Relaxed surfaces of AlGa2Ni3 (Cmmm)

Miller indices refer to the conventional cell with roughly a = 4.1 Å, b = 12.2 Å, c = 2.9 Å. A slab's termination, or an adsorbate's site, needn't be the most stable one. Unless it was free, the lattice is the bulk crystal's, which may come from another functional.

A (010) slab with CO added as an adsorbate (Al8CGa16Ni24O), relaxed in RPBE with the first 24 atoms held:
50
Lattice="5.9074 4.1372 0 -5.9074 4.1372 0 0 0 24.3227" pbc="T T F"
Ga -2.954 2.069 5.609
Ga 0 2.069 5.609
Ga 2.954 2.069 5.609
Ga 0 6.206 5.609
Ni -4.431 4.137 5.828
Ni -1.477 4.137 5.828
Ni 1.477 4.137 5.828
Ni 4.431 4.137 5.828
Al 0 0 7.782
Ni -1.477 2.069 7.84
Ni 1.477 2.069 7.84
Al -2.954 4.137 7.782
Al 0 4.137 7.782
Al 2.954 4.137 7.782
Ni -1.477 6.206 7.84
Ni 1.477 6.206 7.84
Ga -2.954 2.069 9.856
Ga 0 2.069 9.856
Ga 2.954 2.069 9.856
Ni -4.431 4.137 9.869
Ni -1.477 4.137 9.869
Ni 1.477 4.137 9.869
Ni 4.431 4.137 9.869
Ga 0 6.206 9.856
Ni 1.472 2.069 11.945
Ni -1.477 6.206 11.887
Ni 1.482 6.206 11.945
Ni -1.477 2.069 11.986
Ga -2.938 4.136 11.983
Ga -0.016 4.136 11.983
Ga 2.97 4.139 11.983
Ga 5.891 4.139 11.983
Ni -4.431 4.137 13.965
Ni 1.477 4.137 13.965
Al -2.94 6.206 13.999
Al -0.014 6.206 13.999
Al -2.946 2.069 14.075
Al -0.008 2.069 14.075
Ni -1.477 4.105 14.07
Ni 4.431 4.169 14.07
Ni 1.511 2.069 15.967
Ni -1.477 6.206 15.971
Ni 1.443 6.206 15.967
Ga 2.918 4.096 16.174
Ga -2.989 4.178 16.174
Ga 0.035 4.178 16.174
Ga 0.035 8.233 16.174
Ni -1.477 2.069 16.281
C -1.477 2.069 18.068
O -1.477 2.069 19.226

A (010) slab with CO added as an adsorbate (Al8CGa16Ni24O), relaxed in RPBE with the first 24 atoms held:
50
Lattice="5.9074 4.1372 0 -5.9074 4.1372 0 0 0 24.3227" pbc="T T F"
Ga -2.954 2.069 5.609
Ga 0 2.069 5.609
Ga 2.954 2.069 5.609
Ga 0 6.206 5.609
Ni -4.431 4.137 5.828
Ni -1.477 4.137 5.828
Ni 1.477 4.137 5.828
Ni 4.431 4.137 5.828
Al 0 0 7.782
Ni -1.477 2.069 7.84
Ni 1.477 2.069 7.84
Al -2.954 4.137 7.782
Al 0 4.137 7.782
Al 2.954 4.137 7.782
Ni -1.477 6.206 7.84
Ni 1.477 6.206 7.84
Ga -2.954 2.069 9.856
Ga 0 2.069 9.856
Ga 2.954 2.069 9.856
Ni -4.431 4.137 9.869
Ni -1.477 4.137 9.869
Ni 1.477 4.137 9.869
Ni 4.431 4.137 9.869
Ga 0 6.206 9.856
Ni -1.469 2.076 11.945
Ni 1.484 2.076 11.928
Ni -1.484 6.213 11.928
Ni 1.469 6.214 11.945
Ga 0 0.007 11.983
Ga -2.954 4.142 11.987
Ga 0 4.144 11.983
Ga 2.954 4.147 11.987
Al -2.954 2.078 14.009
Al -0.037 2.079 14.034
Al 2.954 2.079 14.02
Ni 1.468 4.144 14.031
Ni 4.439 4.144 14.031
Ni -4.439 4.151 14.031
Ni -1.468 4.151 14.031
Al 0.037 6.216 14.034
Ni 1.319 2.08 15.996
Ni -1.319 6.217 15.996
Ni -1.668 2.079 16.148
Ga 2.954 3.929 16.111
Ga -2.954 4.367 16.109
Ni 1.668 6.216 16.148
Ga 0.001 0.011 16.283
Ga -0.001 4.148 16.283
C -2.954 2.084 17.592
O -2.954 2.088 18.773
